Relaxed structures from a DFT study of Cl at the asymmetric 60° grain boundary (-9 3 4)/(-5 -1 20) in C11b MoSi2

They can include metastable forms and reference structures, such as a clean host or a free molecule. Learned potentials proposed many of the starting structures, and made any amorphous part.

The guest in the perfect crystal (ClMo48Si96), relaxed in r2SCAN:
145
Lattice="12.8071 0 0 -4.8027 12.6725 0 -6.4036 -4.8537 11.8517" pbc="T T T"
Mo 0.001 -0.001 0.02
Mo 3.242 0.02 0.034
Mo 6.404 0.003 0.013
Mo 9.566 0.022 0.03
Mo -1.603 4.221 0.005
Mo 1.607 4.213 0.013
Mo 4.805 4.226 0.007
Mo 8 4.232 -0.001
Mo 0.011 8.433 0.019
Mo 3.192 8.435 0.019
Si 0 2.427 1.006
Si 3.216 2.429 1.007
Si 6.403 2.431 0.999
Si 9.595 2.432 0.997
Si -1.586 6.635 1
Si 1.603 6.638 1.008
Si 4.789 6.636 1
Si 8.004 6.649 0.978
Si 0.024 10.871 1.006
Si 3.179 10.872 1.004
Si -3.075 10.91 1.054
Si 6.278 10.911 1.052
Si -1.604 0.601 1.979
Si 1.604 0.6 1.982
Si 4.822 0.592 1.99
Si 7.986 0.592 1.985
Si 0.003 4.801 1.979
Si 3.202 4.802 1.98
Si 6.406 4.81 1.964
Si 9.601 4.809 1.962
Si -4.803 9.019 1.994
Si -1.583 9.02 1.977
Si 1.601 9.024 1.985
Si 4.786 9.02 1.977
Mo -3.201 7.239 2.949
Mo 6.403 7.239 2.949
Mo 3.218 -1.211 2.978
Mo 9.59 -1.211 2.976
Mo -1.605 3.01 2.961
Mo 1.603 3.009 2.971
Mo 4.809 3.011 2.968
Mo 8.002 3.011 2.956
Mo -0.001 7.225 2.977
Mo 3.204 7.226 2.978
Mo -4.803 11.459 2.954
Mo 1.602 11.453 2.974
Si -4.803 5.439 3.943
Si -1.617 5.429 3.944
Si 4.82 5.43 3.947
Si -0.002 1.209 3.957
Si 3.21 1.208 3.964
Si 6.408 1.207 3.958
Si 9.597 1.209 3.952
Si 1.602 5.422 3.969
Si -6.405 9.665 3.955
Si -3.2 9.665 3.956
Si 0 9.661 3.962
Si 3.204 9.661 3.961
Si -1.596 -0.622 4.922
Si 1.592 -0.62 4.924
Si 4.816 -0.632 4.944
Si 7.996 -0.63 4.944
Si -3.219 3.589 4.915
Si -0.007 3.58 4.934
Si 3.21 3.579 4.937
Si 6.421 3.589 4.919
Si -4.803 7.824 4.918
Si -1.618 7.814 4.92
Si 1.602 7.824 4.907
Si 4.82 7.814 4.921
Mo -3.189 -2.418 5.917
Mo 3.188 -2.417 5.917
Mo -1.621 1.781 5.9
Mo 1.6 1.784 5.914
Mo 4.826 1.778 5.908
Mo 8.004 1.789 5.916
Mo -6.393 6.024 5.908
Mo -3.213 6.024 5.906
Mo -0.018 6.015 5.937
Mo 3.221 6.015 5.938
Mo -4.803 10.248 5.912
Mo 1.604 10.234 5.932
Si -3.202 -0.006 6.915
Si -0.008 -0.001 6.91
Si 3.206 -0.004 6.916
Si 6.41 -0.01 6.92
Si -4.802 4.219 6.91
Si -1.671 4.183 6.86
Si 1.602 4.164 6.927
Si 4.872 4.182 6.863
Si -6.38 8.452 6.913
Si -3.225 8.453 6.912
Si -0.127 8.512 6.906
Si 3.33 8.511 6.907
Si 1.601 6.999 7.502
Si -4.8 -1.83 7.903
Si -1.586 -1.829 7.888
Si 1.583 -1.826 7.887
Si 4.805 -1.831 7.901
Si -3.22 2.362 7.888
Si -0.031 2.354 7.881
Si 3.233 2.351 7.884
Si 6.423 2.361 7.89
Si -7.96 6.612 7.889
Si -4.802 6.605 7.896
Si -1.644 6.613 7.888
Mo -0.312 4.656 8.827
Mo 3.513 4.655 8.829
Mo -3.162 -3.609 8.887
Mo 0 -3.633 8.886
Mo 3.163 -3.607 8.885
Mo 6.405 -3.633 8.883
Mo -4.801 0.568 8.897
Mo -1.619 0.56 8.891
Mo 1.598 0.571 8.883
Mo 4.823 0.555 8.894
Mo -6.362 4.812 8.894
Mo -3.242 4.813 8.893
Cl 1.6 5.625 9.225
Si 1.6 2.974 9.836
Si -6.399 -1.219 9.887
Si -3.193 -1.217 9.888
Si -0.002 -1.209 9.876
Si 3.192 -1.209 9.878
Si -7.935 2.938 9.899
Si -1.67 2.94 9.897
Si -4.801 2.997 9.89
Si -6.377 7.237 9.887
Si -3.228 7.237 9.885
Si -9.429 7.346 9.934
Si -0.175 7.348 9.932
Si -0.007 1.162 10.847
Si 3.208 1.159 10.847
Si -4.803 -3.034 10.876
Si -1.574 -3.04 10.868
Si 1.574 -3.038 10.865
Si 4.805 -3.03 10.873
Si -6.386 1.149 10.869
Si -3.216 1.15 10.869
Si -7.96 5.39 10.873
Si -4.802 5.39 10.861
Si -1.644 5.392 10.871
Si 1.602 5.398 11.418
Mo -9.587 3.598 11.843
Mo -0.018 3.599 11.842

The guest in the perfect crystal (ClMo48Si96), relaxed in r2SCAN:
145
Lattice="12.8071 0 0 -4.8027 12.6725 0 -6.4036 -4.8537 11.8517" pbc="T T T"
Mo 6.449 -0.005 0.013
Mo 9.553 -0.002 0.012
Mo 4.818 4.233 0.005
Mo 8.002 4.23 0.008
Mo 11.184 4.237 0.002
Mo -3.206 8.447 0.018
Mo 0.014 8.424 0.015
Mo 3.198 8.427 0.016
Mo 6.385 8.432 0.017
Mo 3.536 -0.08 0.202
Mo 12.469 -0.077 0.194
Si -0.049 2.39 1.018
Si 3.245 2.388 1.02
Si 6.415 2.425 1.002
Si 9.589 2.425 1
Si -1.61 6.645 0.998
Si 1.6 6.626 1.004
Si 4.802 6.633 1.003
Si 8.002 6.65 0.999
Si -3.203 10.848 1.047
Si 3.199 10.857 1.01
Si 0.089 10.792 1.067
Si 6.31 10.796 1.065
Si 1.598 0.57 2.029
Si 8.001 0.586 1.994
Si -0.006 4.787 1.973
Si 3.201 4.784 1.975
Si 6.409 4.806 1.985
Si 9.594 4.807 1.978
Si -1.6 9.024 1.98
Si 1.619 9.002 1.994
Si 4.779 9.005 1.994
Si 7.997 9.027 1.981
Si 4.892 0.593 2.081
Si 11.113 0.593 2.077
Mo -0.016 -1.228 3.007
Mo 3.213 -1.23 3.009
Mo 6.425 -1.232 3.006
Mo 9.577 -1.23 3.005
Mo -1.621 3.014 2.986
Mo 1.598 3.003 2.981
Mo 4.816 3.014 2.992
Mo 8.003 3.011 2.985
Mo -3.206 7.232 2.966
Mo -0.003 7.221 2.965
Mo 3.199 7.213 2.976
Mo 6.402 7.227 2.971
Si -1.617 5.43 3.946
Si -3.226 1.215 3.993
Si -0.007 1.214 3.971
Si 3.203 1.215 3.972
Si 6.421 1.217 3.996
Si -4.794 5.432 3.951
Si 1.598 5.42 3.958
Si 4.801 5.427 3.964
Si 3.199 9.643 3.972
Si -6.403 9.654 3.961
Si -3.204 9.664 3.954
Si -0.006 9.652 3.96
Si -1.601 -0.623 4.941
Si 1.598 -0.623 4.931
Si 4.797 -0.622 4.943
Si -3.207 3.601 4.946
Si -0.007 3.596 4.933
Si 3.197 3.602 4.938
Si 6.407 3.6 4.946
Si -4.792 7.819 4.925
Si -1.617 7.817 4.922
Si 1.583 7.808 4.92
Si 4.812 7.81 4.921
Si 8.001 -0.627 4.956
Mo -3.196 -2.423 5.921
Mo 0.008 -2.422 5.926
Mo 3.189 -2.421 5.925
Mo 6.39 -2.422 5.922
Mo -1.606 1.803 5.937
Mo 1.599 1.81 5.934
Mo 4.799 1.809 5.941
Mo -6.385 6.016 5.909
Mo -3.205 6.02 5.926
Mo -0.025 6.015 5.905
Mo 3.198 6.024 5.934
Mo -4.805 1.8 5.951
Si 3.198 8.475 6.828
Si -3.191 0.016 6.92
Si 0.01 0.014 6.917
Si 3.185 0.016 6.918
Si 6.387 0.019 6.921
Si -4.798 4.22 6.928
Si -1.612 4.219 6.923
Si 1.6 4.224 6.923
Si 4.797 4.22 6.929
Si -6.353 8.46 6.875
Si -3.204 8.451 6.913
Si -0.057 8.46 6.873
Si 8 -1.793 7.814
Si -7.839 6.593 7.83
Si 1.427 6.595 7.827
Si -1.551 -1.813 7.858
Si 1.598 -1.83 7.892
Si 4.745 -1.811 7.858
Si -6.402 2.391 7.912
Si -3.205 2.386 7.909
Si 0.003 2.401 7.898
Si 3.187 2.406 7.903
Si -4.782 6.608 7.901
Si -1.628 6.607 7.899
Mo -3.122 -3.593 8.78
Mo 6.314 -3.593 8.782
Mo 0.011 -3.635 8.884
Mo 3.184 -3.633 8.883
Mo -4.805 0.578 8.896
Mo -1.584 0.606 8.882
Mo 1.598 0.601 8.891
Mo 4.778 0.616 8.882
Mo -6.388 4.802 8.886
Mo -3.205 4.803 8.895
Mo -0.021 4.806 8.882
Mo 3.197 4.861 8.911
Si 3.197 7.27 9.198
Si -3.034 -1.155 9.848
Si 6.228 -1.149 9.847
Si 0.021 -1.21 9.888
Si 3.174 -1.207 9.888
Si -8.01 3.03 9.9
Si -4.797 3.001 9.894
Si -1.608 3.008 9.895
Si 1.595 3.029 9.9
Si -6.379 7.229 9.896
Si -3.205 7.23 9.892
Si -0.033 7.23 9.893
Si -4.809 -2.594 10.347
Si -1.576 -3.057 10.873
Si 1.597 -3.053 10.87
Si 4.77 -3.054 10.871
Si -6.403 1.171 10.872
Si -3.208 1.166 10.874
Si 0.003 1.176 10.868
Si 3.19 1.185 10.869
Si -7.961 5.404 10.905
Si -4.793 5.389 10.867
Si -1.618 5.39 10.868
Si 1.552 5.406 10.903
Cl -4.802 -4.558 11.139
Mo -4.806 -0.68 11.839
